Relaxed structures from a DFT study of these cases:
- the reaction Zn(tfac)2* + 2 H* (on O) → Zn vacancy holding 2 H + Zn(tfac)2(g) (tfac = trifluoroacetylacetonate) at a top Zn atom (originally bonded to 3 O) on bare wurtzite ZnO(10-10)
- the reaction Zn(tfac)* + Htfac(g) → Zn(tfac)2* + H* (on O) (tfac = trifluoroacetylacetonate) at a top Zn atom (originally bonded to 3 O) on bare wurtzite ZnO(10-10)
- the reaction Zn* + 2 Htfac(g) → Zn vacancy holding 2 H + Zn(tfac)2(g) (tfac = trifluoroacetylacetonate) at a top Zn atom (originally bonded to 3 O) on bare wurtzite ZnO(10-10)
- a top Zn atom (originally bonded to 3 O) carrying 2 tfac (the surface has 2 H on its O atoms; tfac = trifluoroacetylacetonate) on bare wurtzite ZnO(10-10)
- the etch reaction ZnO(s) + 2 Htfac(g) → Zn(tfac)2(g) + H2O(g) (tfac = trifluoroacetylacetonate) of bulk ZnO (P63mc)
- a top Zn atom (originally bonded to 3 O) carrying 1 tfac (the surface has 1 H on its O atoms; tfac = trifluoroacetylacetonate) on bare wurtzite ZnO(10-10)

They can include metastable forms and reference structures, such as a clean host or a free molecule. Learned potentials proposed many of the starting structures, and made any amorphous part.

A slab (C10F6H10O68Zn64), relaxed in r2SCAN+rVV10 with the first 64 atoms held:
158
Lattice="12.232 0 0 -5.4269 10.9622 0 0 0 30" pbc="T T F"
O 2.527 0.332 6
O 8.643 0.332 6
O 4.228 3.072 6
O 10.344 3.072 6
O -0.187 5.813 6
O 5.929 5.813 6
O 1.514 8.554 6
O 7.63 8.554 6
Zn 0.992 1.289 6.344
Zn 7.108 1.289 6.344
Zn 2.693 4.03 6.344
Zn 8.809 4.03 6.344
Zn -1.722 6.77 6.344
Zn 4.394 6.77 6.344
Zn -0.02 9.511 6.344
Zn 6.096 9.511 6.344
Zn 3.892 1.382 6.815
Zn 10.008 1.382 6.815
Zn -0.522 4.123 6.815
Zn 5.593 4.123 6.815
Zn 1.179 6.863 6.815
Zn 7.295 6.863 6.815
Zn -3.236 9.604 6.815
Zn 2.88 9.604 6.815
O 5.562 0.35 6.964
O 11.678 0.35 6.964
O 1.147 3.091 6.964
O 7.263 3.091 6.964
O 2.848 5.832 6.964
O 8.964 5.832 6.964
O -1.566 8.572 6.964
O 4.55 8.572 6.964
O 3.349 1.715 8.765
O 9.465 1.715 8.765
O -1.066 4.455 8.765
O 5.05 4.455 8.765
O 0.635 7.196 8.765
O 6.751 7.196 8.765
O -3.779 9.936 8.765
O 2.336 9.936 8.765
Zn 6.102 0.01 8.878
Zn 12.218 0.01 8.878
Zn 1.687 2.75 8.878
Zn 7.803 2.75 8.878
Zn 3.389 5.491 8.878
Zn 9.505 5.491 8.878
Zn -1.026 8.231 8.878
Zn 5.09 8.231 8.878
Zn 3.021 0.02 9.675
Zn 9.136 0.02 9.675
Zn 4.722 2.76 9.675
Zn 10.838 2.76 9.675
Zn 0.307 5.501 9.675
Zn 6.423 5.501 9.675
Zn 2.008 8.242 9.675
Zn 8.124 8.242 9.675
O 0.285 1.722 9.758
O 6.401 1.722 9.758
O 1.986 4.463 9.758
O 8.102 4.463 9.758
O -2.428 7.203 9.758
O 3.688 7.203 9.758
O -0.727 9.944 9.758
O 5.389 9.944 9.758
O 5.894 5.834 11.544
O 2.518 0.328 11.583
O 8.596 0.362 11.554
Zn 0.855 1.379 11.643
Zn 6.9 1.389 11.636
O 4.207 3.051 11.579
O 10.327 3.092 11.567
Zn 2.541 4.101 11.644
Zn 8.644 4.112 11.602
O -0.221 5.822 11.563
Zn -1.883 6.882 11.609
Zn 4.218 6.867 11.635
O 1.459 8.576 11.555
O 7.622 8.589 11.555
Zn -0.217 9.642 11.643
Zn 5.941 9.609 11.631
Zn 10.022 1.361 12.413
Zn -0.467 4.093 12.42
Zn 1.182 6.864 12.433
Zn 7.281 6.885 12.442
Zn 2.851 9.614 12.436
O 11.683 0.347 12.546
O 7.263 3.106 12.526
Zn 5.574 4.141 12.467
O 2.835 5.821 12.544
O 8.955 5.824 12.499
O -1.582 8.554 12.543
O 4.526 8.585 12.518
O 5.568 0.345 12.581
Zn 3.87 1.361 12.576
O 1.174 3.067 12.592
Zn -3.26 9.616 12.567
O 9.422 1.739 14.325
O -1.083 4.488 14.344
O 5.103 4.469 14.343
Zn 9.495 5.496 14.306
O 6.815 7.189 14.296
Zn 7.697 2.678 14.386
O 0.606 7.207 14.356
Zn 5.125 8.218 14.413
Zn -1.015 8.363 14.414
O -3.75 9.892 14.444
O 2.31 9.951 14.353
Zn 0.043 -0.001 14.48
O 3.403 1.655 14.471
Zn 3.414 5.463 14.472
Zn 6.032 0.049 14.553
Zn 1.754 2.681 14.59
Zn -1.232 2.655 14.875
Zn 0.522 5.38 14.915
Zn 2.193 8.132 14.941
Zn 3.882 10.875 14.914
Zn 4.853 2.729 15.156
O 0.266 1.712 15.29
O 2.037 4.436 15.324
O 8.113 4.47 15.28
Zn 6.368 5.624 15.344
O -2.442 7.169 15.257
O 3.747 7.183 15.273
O 5.422 9.921 15.267
O 6.425 1.731 15.384
O -0.705 9.93 15.374
Zn 8.019 8.283 15.462
Zn -2.361 10.864 15.536
H 8.266 4.313 16.22
H -2.204 7.123 16.193
O 6.925 7.201 16.886
O 5.866 4.646 17.006
O -3.005 9.105 17.003
O 2.383 0.943 17.099
H 5.659 9.49 17.342
F 3.825 3.296 17.793
C 6.085 7.489 17.803
C 5.218 5.192 17.947
F -1.859 7.067 18.229
C 5.953 8.909 18.228
C -2.782 9.261 18.241
C 2.269 0.719 18.325
C 5.262 6.503 18.386
H 1.502 2.692 18.599
H 6.919 9.297 18.556
C 4.289 4.209 18.663
C -2.841 10.437 18.948
C -2.5 7.967 19.02
H 5.222 9.036 19.023
C 1.739 1.818 19.198
F 3.233 4.798 19.243
H 4.587 6.8 19.174
F -3.637 7.373 19.428
F 4.953 3.538 19.625
H 0.846 1.467 19.72
H 2.471 2.082 19.966
H -2.733 10.411 20.024
F -1.736 8.155 20.101

A slab (C10F6H10O68Zn64), relaxed in r2SCAN+rVV10 with the first 64 atoms held:
158
Lattice="12.232 0 0 -5.4269 10.9622 0 0 0 30" pbc="T T F"
O 2.527 0.332 6
O 8.643 0.332 6
O 4.228 3.072 6
O 10.344 3.072 6
O -0.187 5.813 6
O 5.929 5.813 6
O 1.514 8.554 6
O 7.63 8.554 6
Zn 0.992 1.289 6.344
Zn 7.108 1.289 6.344
Zn 2.693 4.03 6.344
Zn 8.809 4.03 6.344
Zn -1.722 6.77 6.344
Zn 4.394 6.77 6.344
Zn -0.02 9.511 6.344
Zn 6.096 9.511 6.344
Zn 3.892 1.382 6.815
Zn 10.008 1.382 6.815
Zn -0.522 4.123 6.815
Zn 5.593 4.123 6.815
Zn 1.179 6.863 6.815
Zn 7.295 6.863 6.815
Zn -3.236 9.604 6.815
Zn 2.88 9.604 6.815
O 5.562 0.35 6.964
O 11.678 0.35 6.964
O 1.147 3.091 6.964
O 7.263 3.091 6.964
O 2.848 5.832 6.964
O 8.964 5.832 6.964
O -1.566 8.572 6.964
O 4.55 8.572 6.964
O 3.349 1.715 8.765
O 9.465 1.715 8.765
O -1.066 4.455 8.765
O 5.05 4.455 8.765
O 0.635 7.196 8.765
O 6.751 7.196 8.765
O -3.779 9.936 8.765
O 2.336 9.936 8.765
Zn 6.102 0.01 8.878
Zn 12.218 0.01 8.878
Zn 1.687 2.75 8.878
Zn 7.803 2.75 8.878
Zn 3.389 5.491 8.878
Zn 9.505 5.491 8.878
Zn -1.026 8.231 8.878
Zn 5.09 8.231 8.878
Zn 3.021 0.02 9.675
Zn 9.136 0.02 9.675
Zn 4.722 2.76 9.675
Zn 10.838 2.76 9.675
Zn 0.307 5.501 9.675
Zn 6.423 5.501 9.675
Zn 2.008 8.242 9.675
Zn 8.124 8.242 9.675
O 0.285 1.722 9.758
O 6.401 1.722 9.758
O 1.986 4.463 9.758
O 8.102 4.463 9.758
O -2.428 7.203 9.758
O 3.688 7.203 9.758
O -0.727 9.944 9.758
O 5.389 9.944 9.758
O 5.894 5.834 11.543
O 2.519 0.329 11.584
O 8.596 0.363 11.554
Zn 0.855 1.379 11.643
Zn 6.899 1.389 11.636
O 4.207 3.05 11.579
O 10.327 3.091 11.567
Zn 2.542 4.101 11.644
Zn 8.644 4.111 11.602
O -0.22 5.822 11.564
Zn -1.883 6.882 11.609
Zn 4.219 6.868 11.635
O 1.459 8.577 11.555
O 7.622 8.59 11.555
Zn -0.217 9.643 11.643
Zn 5.941 9.609 11.631
Zn 10.022 1.361 12.414
Zn -0.466 4.092 12.42
Zn 1.181 6.865 12.432
Zn 7.281 6.885 12.441
Zn 2.851 9.615 12.437
O 11.684 0.347 12.547
O 7.263 3.105 12.527
Zn 5.575 4.14 12.466
O 2.835 5.822 12.542
O 8.955 5.823 12.497
O -1.582 8.555 12.542
O 4.526 8.586 12.518
O 5.568 0.345 12.583
Zn 3.87 1.361 12.579
O 1.174 3.066 12.59
Zn -3.26 9.616 12.567
O 9.424 1.738 14.327
O -1.083 4.484 14.343
O 5.103 4.469 14.342
Zn 9.494 5.492 14.303
O 6.816 7.189 14.295
Zn 7.698 2.676 14.387
O 0.606 7.209 14.356
Zn 5.127 8.218 14.412
Zn -1.015 8.366 14.413
O -3.748 9.891 14.445
O 2.31 9.952 14.354
O 3.403 1.656 14.474
Zn 3.414 5.464 14.469
Zn -5.381 10.961 14.48
Zn 6.032 0.049 14.555
Zn 1.754 2.683 14.588
Zn -1.229 2.652 14.877
Zn 0.519 5.382 14.913
Zn 2.194 8.132 14.941
Zn 3.884 10.873 14.916
Zn 4.853 2.731 15.159
O 0.27 1.711 15.292
O 2.035 4.439 15.318
O 8.112 4.469 15.281
Zn 6.368 5.624 15.343
O -2.439 7.165 15.25
O 3.748 7.183 15.271
O 5.425 9.92 15.269
O 6.425 1.731 15.385
O -0.707 9.931 15.376
Zn 8.023 8.279 15.46
Zn -2.362 10.866 15.538
H 8.265 4.313 16.221
H -2.199 7.116 16.186
O 6.928 7.194 16.885
O 5.859 4.644 17.004
O -3.005 9.096 17.001
O 2.387 0.931 17.115
H 5.717 9.502 17.341
F 3.776 3.329 17.752
C 6.086 7.487 17.799
C 5.203 5.196 17.936
F -1.802 7.062 18.195
C 5.969 8.907 18.23
C -2.757 9.242 18.235
C 2.297 0.699 18.341
C 5.253 6.506 18.375
H 1.489 2.652 18.642
C 4.254 4.22 18.636
H 6.932 9.27 18.596
C -2.46 7.942 18.996
H 5.214 9.041 19.001
C -2.8 10.413 18.951
C 1.787 1.791 19.235
F 3.209 4.817 19.225
H 4.572 6.809 19.156
F -3.592 7.326 19.388
F 4.907 3.523 19.588
H 0.94 1.422 19.817
H 2.559 2.087 19.95
H -2.671 10.381 20.024
F -1.706 8.122 20.084

A slab (C10F6H10O68Zn64), relaxed in r2SCAN+rVV10 with the first 64 atoms held:
158
Lattice="12.232 0 0 -5.4269 10.9622 0 0 0 30" pbc="T T F"
O 2.527 0.332 6
O 8.643 0.332 6
O 4.228 3.072 6
O 10.344 3.072 6
O -0.187 5.813 6
O 5.929 5.813 6
O 1.514 8.554 6
O 7.63 8.554 6
Zn 0.992 1.289 6.344
Zn 7.108 1.289 6.344
Zn 2.693 4.03 6.344
Zn 8.809 4.03 6.344
Zn -1.722 6.77 6.344
Zn 4.394 6.77 6.344
Zn -0.02 9.511 6.344
Zn 6.096 9.511 6.344
Zn 3.892 1.382 6.815
Zn 10.008 1.382 6.815
Zn -0.522 4.123 6.815
Zn 5.593 4.123 6.815
Zn 1.179 6.863 6.815
Zn 7.295 6.863 6.815
Zn -3.236 9.604 6.815
Zn 2.88 9.604 6.815
O 5.562 0.35 6.964
O 11.678 0.35 6.964
O 1.147 3.091 6.964
O 7.263 3.091 6.964
O 2.848 5.832 6.964
O 8.964 5.832 6.964
O -1.566 8.572 6.964
O 4.55 8.572 6.964
O 3.349 1.715 8.765
O 9.465 1.715 8.765
O -1.066 4.455 8.765
O 5.05 4.455 8.765
O 0.635 7.196 8.765
O 6.751 7.196 8.765
O -3.779 9.936 8.765
O 2.336 9.936 8.765
Zn 6.102 0.01 8.878
Zn 12.218 0.01 8.878
Zn 1.687 2.75 8.878
Zn 7.803 2.75 8.878
Zn 3.389 5.491 8.878
Zn 9.505 5.491 8.878
Zn -1.026 8.231 8.878
Zn 5.09 8.231 8.878
Zn 3.021 0.02 9.675
Zn 9.136 0.02 9.675
Zn 4.722 2.76 9.675
Zn 10.838 2.76 9.675
Zn 0.307 5.501 9.675
Zn 6.423 5.501 9.675
Zn 2.008 8.242 9.675
Zn 8.124 8.242 9.675
O 0.285 1.722 9.758
O 6.401 1.722 9.758
O 1.986 4.463 9.758
O 8.102 4.463 9.758
O -2.428 7.203 9.758
O 3.688 7.203 9.758
O -0.727 9.944 9.758
O 5.389 9.944 9.758
O 5.905 5.837 11.55
O 2.522 0.362 11.571
O 8.6 0.358 11.56
Zn 0.837 1.381 11.643
Zn 6.91 1.393 11.645
O 4.211 3.067 11.57
O 10.321 3.093 11.564
Zn 2.538 4.103 11.635
Zn 8.638 4.117 11.604
O -0.232 5.815 11.564
Zn -1.899 6.87 11.617
Zn 4.229 6.867 11.637
O 1.475 8.576 11.558
O 7.592 8.554 11.553
Zn -0.196 9.638 11.634
Zn 5.93 9.613 11.639
Zn 10.001 1.381 12.439
Zn -0.495 4.098 12.442
Zn 1.179 6.856 12.416
Zn -3.245 9.598 12.438
Zn 2.879 9.604 12.441
O 11.664 0.358 12.549
Zn 5.602 4.131 12.467
O 2.831 5.822 12.519
O 8.934 5.825 12.508
Zn 7.249 6.878 12.519
O -1.568 8.556 12.525
O 4.548 8.571 12.55
O 5.559 0.345 12.571
Zn 3.892 1.394 12.555
O 1.159 3.075 12.584
O 7.289 3.095 12.555
O 5.088 4.458 14.302
Zn 9.427 5.471 14.33
O 0.612 7.19 14.336
O -3.78 9.91 14.289
O 2.311 9.953 14.349
O 9.448 1.756 14.365
Zn 7.715 2.707 14.446
O -1.123 4.462 14.369
Zn 3.403 5.453 14.435
O 6.806 7.153 14.411
Zn -0.988 8.328 14.405
Zn 6.045 0.046 14.535
O 3.403 1.685 14.473
Zn 1.74 2.718 14.539
Zn 5.127 8.211 14.479
Zn -5.423 10.955 14.483
Zn -1.185 2.63 14.947
Zn 0.474 5.379 14.935
Zn 2.178 8.136 14.921
Zn 3.868 10.886 14.944
Zn -2.332 10.842 15.144
O -2.411 7.187 15.175
O 3.71 7.172 15.246
O 0.333 1.682 15.332
O 6.424 1.71 15.348
Zn 4.839 2.747 15.315
O 2.015 4.452 15.306
Zn 8.075 8.266 15.315
O 5.407 9.926 15.305
O 8.031 4.508 15.373
O -0.719 9.924 15.363
Zn 6.227 5.521 15.468
H -2.418 7.007 16.147
H 8.325 4.506 16.298
O 5.089 4.003 16.907
O -3.553 9.225 16.916
O 6.043 6.657 17.057
F 3.014 2.45 17.341
O 9.023 6.283 17.417
H 4.965 8.906 17.547
C 4.214 4.48 17.696
C 5.03 6.806 17.805
C 3.182 3.466 18.217
C 4.138 5.772 18.171
C -3.71 9.185 18.182
H 0.967 0.207 18.329
C 4.817 8.182 18.353
F 1.983 3.997 18.464
C 8.562 6.706 18.499
H 2.657 0.026 18.764
F 7.577 4.574 18.83
H 3.32 6.02 18.83
H 3.837 8.303 18.81
C -3.843 8.019 18.947
C -3.755 10.522 18.856
H 5.585 8.377 19.108
F 3.624 2.912 19.364
C 8.192 5.575 19.481
H -4.013 10.459 19.911
F 9.307 5.063 20.039
H 8.117 8.146 19.985
F 7.383 5.965 20.478

A slab (C10F6H10O68Zn64), relaxed in r2SCAN+rVV10 with the first 64 atoms held:
158
Lattice="12.232 0 0 -5.4269 10.9622 0 0 0 30" pbc="T T F"
O 2.527 0.332 6
O 8.643 0.332 6
O 4.228 3.072 6
O 10.344 3.072 6
O -0.187 5.813 6
O 5.929 5.813 6
O 1.514 8.554 6
O 7.63 8.554 6
Zn 0.992 1.289 6.344
Zn 7.108 1.289 6.344
Zn 2.693 4.03 6.344
Zn 8.809 4.03 6.344
Zn -1.722 6.77 6.344
Zn 4.394 6.77 6.344
Zn -0.02 9.511 6.344
Zn 6.096 9.511 6.344
Zn 3.892 1.382 6.815
Zn 10.008 1.382 6.815
Zn -0.522 4.123 6.815
Zn 5.593 4.123 6.815
Zn 1.179 6.863 6.815
Zn 7.295 6.863 6.815
Zn -3.236 9.604 6.815
Zn 2.88 9.604 6.815
O 5.562 0.35 6.964
O 11.678 0.35 6.964
O 1.147 3.091 6.964
O 7.263 3.091 6.964
O 2.848 5.832 6.964
O 8.964 5.832 6.964
O -1.566 8.572 6.964
O 4.55 8.572 6.964
O 3.349 1.715 8.765
O 9.465 1.715 8.765
O -1.066 4.455 8.765
O 5.05 4.455 8.765
O 0.635 7.196 8.765
O 6.751 7.196 8.765
O -3.779 9.936 8.765
O 2.336 9.936 8.765
Zn 6.102 0.01 8.878
Zn 12.218 0.01 8.878
Zn 1.687 2.75 8.878
Zn 7.803 2.75 8.878
Zn 3.389 5.491 8.878
Zn 9.505 5.491 8.878
Zn -1.026 8.231 8.878
Zn 5.09 8.231 8.878
Zn 3.021 0.02 9.675
Zn 9.136 0.02 9.675
Zn 4.722 2.76 9.675
Zn 10.838 2.76 9.675
Zn 0.307 5.501 9.675
Zn 6.423 5.501 9.675
Zn 2.008 8.242 9.675
Zn 8.124 8.242 9.675
O 0.285 1.722 9.758
O 6.401 1.722 9.758
O 1.986 4.463 9.758
O 8.102 4.463 9.758
O -2.428 7.203 9.758
O 3.688 7.203 9.758
O -0.727 9.944 9.758
O 5.389 9.944 9.758
O 2.523 0.368 11.566
O 8.598 0.36 11.559
Zn 0.837 1.381 11.643
Zn 6.907 1.395 11.646
O 4.211 3.06 11.575
O 10.32 3.097 11.563
Zn 2.539 4.097 11.635
Zn 8.636 4.12 11.606
O -0.232 5.812 11.564
O 5.907 5.835 11.553
Zn -1.9 6.866 11.617
Zn 4.231 6.867 11.637
O 1.479 8.576 11.558
O 7.59 8.551 11.552
Zn -0.191 9.641 11.632
Zn 5.932 9.614 11.638
Zn 9.997 1.385 12.437
Zn -0.496 4.097 12.445
Zn 1.182 6.853 12.411
Zn -3.239 9.599 12.422
Zn 2.881 9.607 12.441
O 11.66 0.362 12.544
Zn 5.597 4.13 12.472
O 2.833 5.818 12.515
O 8.934 5.826 12.517
Zn 7.248 6.879 12.526
O -1.564 8.556 12.513
O 4.549 8.572 12.549
O 5.559 0.346 12.573
Zn 3.887 1.388 12.57
O 1.159 3.073 12.588
O 7.287 3.098 12.556
O 5.088 4.455 14.31
Zn 9.426 5.472 14.341
O 0.612 7.189 14.329
O -3.783 9.916 14.261
O 2.309 9.96 14.347
O 9.447 1.761 14.366
Zn 7.713 2.711 14.446
O -1.125 4.461 14.373
Zn 3.401 5.452 14.433
O 6.809 7.156 14.422
Zn -0.98 8.338 14.39
Zn 6.038 0.053 14.539
O 3.4 1.664 14.49
Zn 1.744 2.707 14.542
Zn 5.127 8.213 14.479
Zn -5.422 10.956 14.472
Zn -1.182 2.628 14.948
Zn 0.476 5.378 14.929
Zn 2.173 8.143 14.913
Zn 3.868 10.89 14.942
O -2.401 7.196 15.167
O 3.703 7.176 15.233
Zn -2.356 10.821 15.2
O 0.333 1.678 15.339
Zn 4.834 2.74 15.321
O 2.015 4.447 15.302
Zn 8.087 8.282 15.3
O 5.408 9.93 15.301
O 6.427 1.714 15.355
O 8.025 4.513 15.382
O -0.717 9.922 15.362
Zn 6.219 5.527 15.476
H -2.41 7.05 16.141
H 8.307 4.497 16.31
O -3.497 9.337 16.847
O 5.065 3.99 16.919
O 5.975 6.657 17.061
F 2.99 2.425 17.311
O 8.911 6.423 17.414
H 4.894 8.905 17.505
C 4.162 4.466 17.678
C 4.937 6.805 17.774
H 1.025 0.401 18.14
C 4.049 5.763 18.128
C -3.738 9.345 18.107
C 3.138 3.442 18.19
C 4.691 8.183 18.3
F 1.93 3.956 18.426
C 8.407 6.876 18.461
H 2.664 0.155 18.721
H 3.683 8.305 18.691
C -3.774 10.699 18.739
F 7.625 4.657 18.826
H 3.21 6.008 18.762
C -3.964 8.206 18.883
H 5.406 8.377 19.106
F 3.575 2.891 19.34
C 7.928 5.798 19.459
H -4.119 10.676 19.771
H 7.941 8.362 19.901
F 6.842 6.177 20.156
F 8.899 5.521 20.352

A molecule (C10F6H8O4Zn), relaxed in r2SCAN+rVV10:
29
C10F6H8O4Zn
Zn -0.005 -0.021 -0.003
O 0.942 -1.636 -0.481
C 2.096 -1.573 -1.002
C 2.671 -2.965 -1.304
F 3.895 -2.923 -1.852
F 2.755 -3.686 -0.177
F 1.868 -3.622 -2.153
C 2.856 -0.457 -1.316
C 2.45 0.878 -1.101
C 3.367 1.994 -1.496
O 1.342 1.23 -0.593
H 3.826 -0.622 -1.758
H 3.531 2.641 -0.633
H 4.321 1.639 -1.878
H 2.874 2.602 -2.257
O -0.546 0.151 1.845
C -1.76 0.358 2.142
C -1.974 0.471 3.659
F -1.599 -0.664 4.265
F -1.23 1.469 4.157
F -3.252 0.709 3.996
C -2.857 0.485 1.304
C -2.806 0.4 -0.104
C -4.071 0.547 -0.892
O -1.754 0.202 -0.785
H -3.817 0.66 1.762
H -4.235 -0.366 -1.468
H -3.948 1.357 -1.613
H -4.937 0.742 -0.265
